Relaxed structures from a DFT study of these cases:
- the reaction Al* + F* + Hacac(g) → Al(acac)* + HF(g) at a top Al atom (originally bonded to 3 N and 3 F) on AlN(0001), with three F for every four top Al atoms
- the reaction Al* + F* + Sn(acac)2(g) → Al(acac)* + SnF(acac)(g) at a top Al atom (originally bonded to 3 N and 3 F) on AlN(0001), with three F for every four top Al atoms
- a top Al atom (originally bonded to 3 N and 3 F) carrying 1 acac (the surface has 1 F fewer) on AlN(0001), with three F for every four top Al atoms

They can include metastable forms and reference structures, such as a clean host or a free molecule. Learned potentials proposed many of the starting structures, and made any amorphous part.

A slab (Al64C5F11H19N64O2), relaxed in r2SCAN+rVV10 with the first 76 atoms held:
165
Lattice="12.415 0 0 -6.2075 10.7517 0 0 0 30" pbc="T T F"
H 1.543 0.901 6
H 4.665 0.901 6
H 7.751 0.901 6
H 10.872 0.901 6
H 0 3.574 6
H 6.208 3.574 6
H -1.561 6.277 6
H 1.561 6.277 6
H 4.647 6.277 6
H 7.768 6.277 6
H -3.103 8.949 6
H 3.104 8.949 6
N 1.554 0.895 7.023
N 4.654 0.895 7.023
N 7.761 0.895 7.023
N 10.862 0.895 7.023
N 0 3.586 7.022
N 3.104 3.584 7.022
N 6.208 3.586 7.022
N 9.311 3.584 7.022
N -1.55 6.271 7.023
N 1.55 6.271 7.023
N 4.658 6.271 7.023
N 7.758 6.271 7.023
N -3.104 8.962 7.022
N 0 8.96 7.022
N 3.104 8.962 7.022
N 6.208 8.96 7.022
Al 0 1.792 7.617
Al 6.208 1.792 7.617
Al 3.104 1.865 7.586
Al 9.311 1.865 7.586
Al -1.615 4.443 7.586
Al 1.616 4.443 7.586
Al 4.592 4.443 7.586
Al 7.823 4.443 7.586
Al -3.104 7.168 7.617
Al 0 7.241 7.586
Al 3.104 7.168 7.617
Al 6.208 7.241 7.586
Al -4.719 9.819 7.586
Al -1.488 9.819 7.586
Al 1.488 9.819 7.586
Al 4.719 9.819 7.586
N 0 1.792 9.481
N 3.104 1.792 9.481
N 6.207 1.792 9.481
N 9.311 1.792 9.481
N -1.552 4.48 9.481
N 1.552 4.48 9.481
N 4.656 4.48 9.481
N 7.759 4.48 9.481
N -3.104 7.168 9.481
N 0 7.168 9.481
N 3.104 7.168 9.481
N 6.207 7.168 9.481
N -4.656 9.856 9.481
N -1.552 9.856 9.481
N 1.552 9.856 9.481
N 4.656 9.856 9.481
Al 1.552 0.896 10.069
Al 4.656 0.896 10.069
Al 7.759 0.896 10.069
Al 10.863 0.896 10.069
Al 0 3.584 10.069
Al 3.104 3.584 10.069
Al 6.207 3.584 10.069
Al 9.311 3.584 10.069
Al -1.552 6.272 10.069
Al 1.552 6.272 10.069
Al 4.656 6.272 10.069
Al 7.759 6.272 10.069
Al -3.104 8.96 10.069
Al 0 8.96 10.069
Al 3.104 8.96 10.069
Al 6.208 8.96 10.069
N 1.546 0.899 11.944
N 4.662 0.896 11.945
N 7.753 0.893 11.947
N 10.869 0.893 11.944
N -0.003 3.578 11.945
N -1.551 6.275 11.95
N 1.549 6.275 11.942
N 4.656 6.276 11.943
N 7.759 6.273 11.949
N 3.104 8.959 11.946
N 6.206 8.959 11.948
N 3.106 3.586 11.973
N 6.204 3.583 11.95
N 9.31 3.586 11.972
N -3.101 8.958 11.971
N 0.006 8.959 11.953
Al 9.312 1.766 12.55
Al 1.532 4.493 12.548
Al -0.004 1.789 12.59
Al 3.104 1.77 12.55
Al 6.211 1.79 12.587
Al -1.535 4.489 12.558
Al 4.671 4.5 12.561
Al 7.741 4.488 12.558
Al -3.104 7.149 12.565
Al 0.005 7.172 12.591
Al 3.102 7.17 12.573
Al 6.203 7.173 12.583
Al -4.677 9.865 12.554
Al -1.527 9.863 12.56
Al 1.558 9.852 12.589
Al 4.654 9.852 12.582
N 3.105 1.79 14.437
N 6.204 1.791 14.448
N 9.314 1.787 14.434
N 1.538 4.475 14.436
N 3.099 7.164 14.426
N -4.655 9.863 14.444
N 0 1.786 14.453
N -1.55 4.483 14.454
N 4.654 4.497 14.468
N 7.753 4.481 14.456
N -3.108 7.167 14.456
N 0.002 7.159 14.464
N 6.205 7.161 14.451
N -1.545 9.859 14.457
N 1.562 9.856 14.466
N 4.662 9.855 14.452
Al 3.095 3.586 14.771
Al 9.311 3.577 14.788
Al -3.104 8.966 14.797
Al 1.542 0.904 15.107
Al 4.667 0.906 15.109
Al 7.753 0.895 15.099
Al 10.871 0.886 15.102
Al -0.001 3.562 15.106
Al 6.203 3.564 15.106
Al -1.54 6.279 15.12
Al 1.561 6.277 15.095
Al 4.642 6.311 15.103
Al 7.742 6.28 15.111
Al 0.02 8.95 15.107
Al 3.116 8.95 15.07
Al 6.2 8.953 15.098
F 1.644 0.899 16.748
F 10.783 0.936 16.75
F 7.809 1.028 16.743
F 0.011 3.609 16.75
F 1.702 6.159 16.738
F 6.33 8.93 16.745
F 4.584 0.924 16.753
F 6.176 3.616 16.754
F 7.8 6.236 16.761
F -1.656 6.265 16.761
O 4.656 6.339 16.818
O 3.245 8.795 16.77
F -0.024 8.969 16.758
C 4.653 6.576 18.089
C 3.322 8.696 18.05
H 1.611 9.822 18.527
H 6.44 5.611 18.613
H 3.108 10.722 18.558
H 5.032 4.591 18.725
C 4.006 7.657 18.676
C 2.659 9.763 18.831
C 5.393 5.601 18.925
H 4.048 7.701 19.754
H 2.737 9.597 19.902
H 5.313 5.829 19.984

A slab (Al64C5F11H19N64O2), relaxed in r2SCAN+rVV10 with the first 76 atoms held:
165
Lattice="12.415 0 0 -6.2075 10.7517 0 0 0 30" pbc="T T F"
H 1.543 0.901 6
H 4.665 0.901 6
H 7.751 0.901 6
H 10.872 0.901 6
H 0 3.574 6
H 6.208 3.574 6
H -1.561 6.277 6
H 1.561 6.277 6
H 4.647 6.277 6
H 7.768 6.277 6
H -3.103 8.949 6
H 3.104 8.949 6
N 1.554 0.895 7.023
N 4.654 0.895 7.023
N 7.761 0.895 7.023
N 10.862 0.895 7.023
N 0 3.586 7.022
N 3.104 3.584 7.022
N 6.208 3.586 7.022
N 9.311 3.584 7.022
N -1.55 6.271 7.023
N 1.55 6.271 7.023
N 4.658 6.271 7.023
N 7.758 6.271 7.023
N -3.104 8.962 7.022
N 0 8.96 7.022
N 3.104 8.962 7.022
N 6.208 8.96 7.022
Al 0 1.792 7.617
Al 6.208 1.792 7.617
Al 3.104 1.865 7.586
Al 9.311 1.865 7.586
Al -1.615 4.443 7.586
Al 1.616 4.443 7.586
Al 4.592 4.443 7.586
Al 7.823 4.443 7.586
Al -3.104 7.168 7.617
Al 0 7.241 7.586
Al 3.104 7.168 7.617
Al 6.208 7.241 7.586
Al -4.719 9.819 7.586
Al -1.488 9.819 7.586
Al 1.488 9.819 7.586
Al 4.719 9.819 7.586
N 0 1.792 9.481
N 3.104 1.792 9.481
N 6.207 1.792 9.481
N 9.311 1.792 9.481
N -1.552 4.48 9.481
N 1.552 4.48 9.481
N 4.656 4.48 9.481
N 7.759 4.48 9.481
N -3.104 7.168 9.481
N 0 7.168 9.481
N 3.104 7.168 9.481
N 6.207 7.168 9.481
N -4.656 9.856 9.481
N -1.552 9.856 9.481
N 1.552 9.856 9.481
N 4.656 9.856 9.481
Al 1.552 0.896 10.069
Al 4.656 0.896 10.069
Al 7.759 0.896 10.069
Al 10.863 0.896 10.069
Al 0 3.584 10.069
Al 3.104 3.584 10.069
Al 6.207 3.584 10.069
Al 9.311 3.584 10.069
Al -1.552 6.272 10.069
Al 1.552 6.272 10.069
Al 4.656 6.272 10.069
Al 7.759 6.272 10.069
Al -3.104 8.96 10.069
Al 0 8.96 10.069
Al 3.104 8.96 10.069
Al 6.208 8.96 10.069
N 7.759 0.906 11.936
N 10.873 0.901 11.94
N 9.32 3.623 11.939
N -1.543 6.282 11.94
N 4.647 6.262 11.95
N 7.731 6.263 11.923
N -3.098 8.968 11.941
N 0 8.963 11.94
N 1.54 0.889 11.985
N 4.665 0.904 11.968
N -0.015 3.577 11.979
N 3.094 3.577 11.954
N 6.208 3.561 11.957
N 1.551 6.269 11.956
N 3.115 8.946 11.96
N 6.229 8.956 11.958
Al 9.317 1.829 12.492
Al -3.128 7.158 12.48
Al 1.544 9.864 12.511
Al 4.685 9.862 12.522
Al -0.01 1.791 12.628
Al 3.1 1.79 12.601
Al 6.22 1.783 12.619
Al -1.551 4.51 12.61
Al 1.545 4.471 12.591
Al 4.655 4.461 12.571
Al 7.749 4.48 12.568
Al 3.103 7.139 12.569
Al 0.005 7.178 12.572
Al 6.195 7.16 12.575
Al -4.635 9.844 12.616
Al -1.545 9.862 12.574
N 9.322 1.882 14.324
N -3.181 7.131 14.297
N 4.659 4.453 14.437
N 7.739 4.484 14.442
N 1.575 9.861 14.377
N 4.68 9.855 14.407
N 6.279 1.739 14.542
N -0.067 1.761 14.547
N 3.097 1.788 14.484
N 1.537 4.476 14.467
N -1.56 4.586 14.533
N 0.008 7.202 14.455
N 3.102 7.167 14.479
N 6.168 7.157 14.454
N -4.593 9.796 14.54
N -1.533 9.853 14.455
Al 3.116 8.976 14.802
Al 7.912 0.868 15.006
Al 10.727 0.876 15.008
Al 7.731 6.267 15.016
Al -1.607 6.437 15.004
Al -2.999 8.838 15.01
Al 1.552 0.873 15.144
Al 4.659 0.883 15.12
Al -0.021 3.605 15.142
Al 3.099 3.588 15.076
Al 6.217 3.572 15.101
Al 9.298 3.628 15.055
Al 4.65 6.227 15.089
Al 1.527 6.263 15.101
Al 6.216 8.935 15.089
Al 0.024 8.988 15.106
F 9.332 0.326 16.239
F -1.956 7.829 16.272
F 9.286 3.313 16.689
F 7.927 6.454 16.664
F 5.947 9.051 16.73
F 0.394 9.3 16.702
F 1.492 0.814 16.799
F 4.566 0.818 16.776
F -0.029 3.609 16.801
F 6.185 3.623 16.759
O 3.099 3.76 16.788
O 4.546 6.205 16.808
F 1.473 6.368 16.757
C 3.244 3.845 18.059
C 4.615 5.939 18.07
H 6.47 6.813 18.512
H 3.034 1.816 18.56
H 1.548 2.731 18.603
C 3.966 4.869 18.672
H 5.117 7.896 18.712
C 2.608 2.776 18.862
C 5.441 6.868 18.88
H 4.059 4.804 19.745
H 2.738 2.931 19.93
H 5.411 6.625 19.938

A slab (Al64C5F11H19N64O2), relaxed in r2SCAN+rVV10 with the first 76 atoms held:
165
Lattice="12.415 0 0 -6.2075 10.7517 0 0 0 30" pbc="T T F"
H 1.543 0.901 6
H 4.665 0.901 6
H 7.751 0.901 6
H 10.872 0.901 6
H 0 3.574 6
H 6.208 3.574 6
H -1.561 6.277 6
H 1.561 6.277 6
H 4.647 6.277 6
H 7.768 6.277 6
H -3.103 8.949 6
H 3.104 8.949 6
N 1.554 0.895 7.023
N 4.654 0.895 7.023
N 7.761 0.895 7.023
N 10.862 0.895 7.023
N 0 3.586 7.022
N 3.104 3.584 7.022
N 6.208 3.586 7.022
N 9.311 3.584 7.022
N -1.55 6.271 7.023
N 1.55 6.271 7.023
N 4.658 6.271 7.023
N 7.758 6.271 7.023
N -3.104 8.962 7.022
N 0 8.96 7.022
N 3.104 8.962 7.022
N 6.208 8.96 7.022
Al 0 1.792 7.617
Al 6.208 1.792 7.617
Al 3.104 1.865 7.586
Al 9.311 1.865 7.586
Al -1.615 4.443 7.586
Al 1.616 4.443 7.586
Al 4.592 4.443 7.586
Al 7.823 4.443 7.586
Al -3.104 7.168 7.617
Al 0 7.241 7.586
Al 3.104 7.168 7.617
Al 6.208 7.241 7.586
Al -4.719 9.819 7.586
Al -1.488 9.819 7.586
Al 1.488 9.819 7.586
Al 4.719 9.819 7.586
N 0 1.792 9.481
N 3.104 1.792 9.481
N 6.207 1.792 9.481
N 9.311 1.792 9.481
N -1.552 4.48 9.481
N 1.552 4.48 9.481
N 4.656 4.48 9.481
N 7.759 4.48 9.481
N -3.104 7.168 9.481
N 0 7.168 9.481
N 3.104 7.168 9.481
N 6.207 7.168 9.481
N -4.656 9.856 9.481
N -1.552 9.856 9.481
N 1.552 9.856 9.481
N 4.656 9.856 9.481
Al 1.552 0.896 10.069
Al 4.656 0.896 10.069
Al 7.759 0.896 10.069
Al 10.863 0.896 10.069
Al 0 3.584 10.069
Al 3.104 3.584 10.069
Al 6.207 3.584 10.069
Al 9.311 3.584 10.069
Al -1.552 6.272 10.069
Al 1.552 6.272 10.069
Al 4.656 6.272 10.069
Al 7.759 6.272 10.069
Al -3.104 8.96 10.069
Al 0 8.96 10.069
Al 3.104 8.96 10.069
Al 6.208 8.96 10.069
N 10.871 0.903 11.94
N 6.199 3.578 11.95
N -1.541 6.273 11.941
N 7.737 6.252 11.923
N 6.245 8.944 11.94
N -3.092 8.962 11.94
N 0.001 8.961 11.941
N 3.113 8.954 11.937
N 1.538 0.886 11.982
N 4.649 0.9 11.957
N 7.754 0.911 11.958
N -0.011 3.578 11.982
N 3.092 3.581 11.954
N 9.323 3.603 11.957
N 1.563 6.281 11.966
N 4.636 6.279 11.957
Al 9.329 1.814 12.526
Al -3.124 7.151 12.481
Al 1.555 9.846 12.511
Al 4.692 9.844 12.49
Al -0.007 1.788 12.628
Al 3.089 1.795 12.596
Al 6.184 1.802 12.57
Al -1.549 4.504 12.619
Al 1.546 4.483 12.596
Al 4.643 4.482 12.57
Al 7.752 4.472 12.573
Al 0.008 7.174 12.574
Al 3.104 7.182 12.617
Al 6.199 7.153 12.569
Al -4.63 9.839 12.608
Al -1.543 9.858 12.572
N -3.175 7.118 14.297
N 4.744 9.824 14.321
N 9.319 1.811 14.412
N 4.643 4.481 14.436
N 7.747 4.456 14.448
N 6.187 7.136 14.447
N 1.57 9.869 14.378
N -0.063 1.756 14.547
N 3.082 1.796 14.479
N 6.204 1.779 14.478
N 1.538 4.493 14.472
N -1.564 4.566 14.544
N 0.005 7.196 14.455
N 3.104 7.253 14.542
N -4.574 9.79 14.531
N -1.527 9.852 14.455
Al 7.777 0.894 14.818
Al 10.777 0.793 15.007
Al 7.741 6.249 15.015
Al -1.603 6.425 15.01
Al -2.991 8.828 15.006
Al 6.235 8.918 15.048
Al 3.161 9.107 14.995
Al 1.551 0.866 15.137
Al 4.628 0.885 15.102
Al -0.012 3.602 15.149
Al 3.093 3.6 15.078
Al 6.191 3.594 15.088
Al 9.301 3.605 15.098
Al 1.54 6.29 15.119
Al 4.642 6.261 15.096
Al 0.03 8.977 15.107
F 3.4 10.591 16.239
F -1.96 7.831 16.272
F 9.309 3.327 16.735
F 6.182 3.575 16.745
F 7.943 6.414 16.665
F 5.925 9.021 16.686
F 0.441 9.21 16.705
F 1.504 0.791 16.793
F 4.608 0.817 16.76
F -0.015 3.58 16.807
O 3.11 3.739 16.793
O 4.565 6.176 16.817
F 1.449 6.326 16.776
C 3.25 3.827 18.064
C 4.629 5.915 18.078
H 6.474 6.823 18.504
H 3.046 1.8 18.574
H 1.554 2.708 18.594
C 3.975 4.848 18.679
H 5.098 7.871 18.741
C 2.61 2.759 18.866
C 5.451 6.849 18.889
H 4.063 4.784 19.754
H 2.727 2.92 19.934
H 5.442 6.591 19.944

A slab (Al64C5F11H19N64O2), relaxed in r2SCAN+rVV10 with the first 76 atoms held:
165
Lattice="12.415 0 0 -6.2075 10.7517 0 0 0 30" pbc="T T F"
H 1.543 0.901 6
H 4.665 0.901 6
H 7.751 0.901 6
H 10.872 0.901 6
H 0 3.574 6
H 6.208 3.574 6
H -1.561 6.277 6
H 1.561 6.277 6
H 4.647 6.277 6
H 7.768 6.277 6
H -3.103 8.949 6
H 3.104 8.949 6
N 1.554 0.895 7.023
N 4.654 0.895 7.023
N 7.761 0.895 7.023
N 10.862 0.895 7.023
N 0 3.586 7.022
N 3.104 3.584 7.022
N 6.208 3.586 7.022
N 9.311 3.584 7.022
N -1.55 6.271 7.023
N 1.55 6.271 7.023
N 4.658 6.271 7.023
N 7.758 6.271 7.023
N -3.104 8.962 7.022
N 0 8.96 7.022
N 3.104 8.962 7.022
N 6.208 8.96 7.022
Al 0 1.792 7.617
Al 6.208 1.792 7.617
Al 3.104 1.865 7.586
Al 9.311 1.865 7.586
Al -1.615 4.443 7.586
Al 1.616 4.443 7.586
Al 4.592 4.443 7.586
Al 7.823 4.443 7.586
Al -3.104 7.168 7.617
Al 0 7.241 7.586
Al 3.104 7.168 7.617
Al 6.208 7.241 7.586
Al -4.719 9.819 7.586
Al -1.488 9.819 7.586
Al 1.488 9.819 7.586
Al 4.719 9.819 7.586
N 0 1.792 9.481
N 3.104 1.792 9.481
N 6.207 1.792 9.481
N 9.311 1.792 9.481
N -1.552 4.48 9.481
N 1.552 4.48 9.481
N 4.656 4.48 9.481
N 7.759 4.48 9.481
N -3.104 7.168 9.481
N 0 7.168 9.481
N 3.104 7.168 9.481
N 6.207 7.168 9.481
N -4.656 9.856 9.481
N -1.552 9.856 9.481
N 1.552 9.856 9.481
N 4.656 9.856 9.481
Al 1.552 0.896 10.069
Al 4.656 0.896 10.069
Al 7.759 0.896 10.069
Al 10.863 0.896 10.069
Al 0 3.584 10.069
Al 3.104 3.584 10.069
Al 6.207 3.584 10.069
Al 9.311 3.584 10.069
Al -1.552 6.272 10.069
Al 1.552 6.272 10.069
Al 4.656 6.272 10.069
Al 7.759 6.272 10.069
Al -3.104 8.96 10.069
Al 0 8.96 10.069
Al 3.104 8.96 10.069
Al 6.208 8.96 10.069
N 1.548 0.906 11.949
N 4.656 0.899 11.95
N 7.757 0.898 11.949
N 3.102 3.581 11.945
N 6.207 3.574 11.941
N -1.555 6.273 11.945
N 1.559 6.269 11.941
N 4.654 6.273 11.942
N 7.754 6.271 11.943
N 3.11 8.959 11.949
N 10.869 0.895 11.951
N -0.002 3.587 11.954
N 9.316 3.588 11.979
N -3.107 8.958 11.965
N 0.005 8.962 11.97
N 6.203 8.957 11.95
Al 0.011 7.145 12.541
Al -4.682 9.873 12.548
Al -1.552 9.873 12.53
Al 0 1.798 12.597
Al 3.102 1.801 12.588
Al 6.205 1.793 12.591
Al 9.316 1.771 12.559
Al -1.532 4.492 12.574
Al 1.559 4.477 12.582
Al 4.652 4.478 12.564
Al 7.735 4.484 12.551
Al -3.114 7.146 12.55
Al 3.109 7.165 12.583
Al 6.196 7.166 12.583
Al 1.58 9.865 12.559
Al 4.659 9.856 12.595
N 4.664 4.473 14.42
N 7.752 4.477 14.441
N -3.123 7.163 14.428
N 0.007 7.158 14.42
N 3.108 7.167 14.443
N -4.658 9.864 14.433
N 0.003 1.802 14.464
N 3.113 1.799 14.461
N 6.199 1.78 14.455
N 9.306 1.789 14.451
N -1.559 4.515 14.493
N 1.551 4.483 14.452
N 6.198 7.155 14.456
N -1.552 9.837 14.458
N 1.559 9.858 14.455
N 4.66 9.861 14.471
Al 9.305 3.583 14.796
Al -3.13 8.95 14.799
Al 0.022 8.94 14.798
Al 1.555 0.914 15.1
Al 4.65 0.918 15.115
Al 7.746 0.903 15.116
Al 10.879 0.897 15.124
Al 0.019 3.584 15.119
Al 3.113 3.603 15.072
Al 6.187 3.573 15.084
Al -1.553 6.321 15.114
Al 1.574 6.266 15.094
Al 4.642 6.251 15.071
Al 7.734 6.269 15.096
Al 3.124 8.944 15.111
Al 6.202 8.949 15.096
F 1.616 0.805 16.745
F 6.238 3.602 16.735
F 7.881 6.211 16.742
F 1.465 6.365 16.739
F -1.571 6.775 16.709
F 6.381 8.906 16.737
F 4.63 0.669 16.751
F 7.732 0.877 16.76
F 10.803 1.025 16.764
F -0.061 3.67 16.767
O 3.14 3.708 16.782
O 4.544 6.154 16.777
F 3.055 8.918 16.76
C 3.159 3.886 18.059
C 4.419 6.05 18.054
H 1.485 2.686 18.502
H 4.58 8.087 18.544
H 6.085 7.205 18.611
H 3.027 1.888 18.695
C 3.762 4.985 18.665
C 2.504 2.833 18.867
C 5.022 7.138 18.856
H 3.713 5.015 19.742
H 2.5 3.074 19.926
H 4.886 6.986 19.922
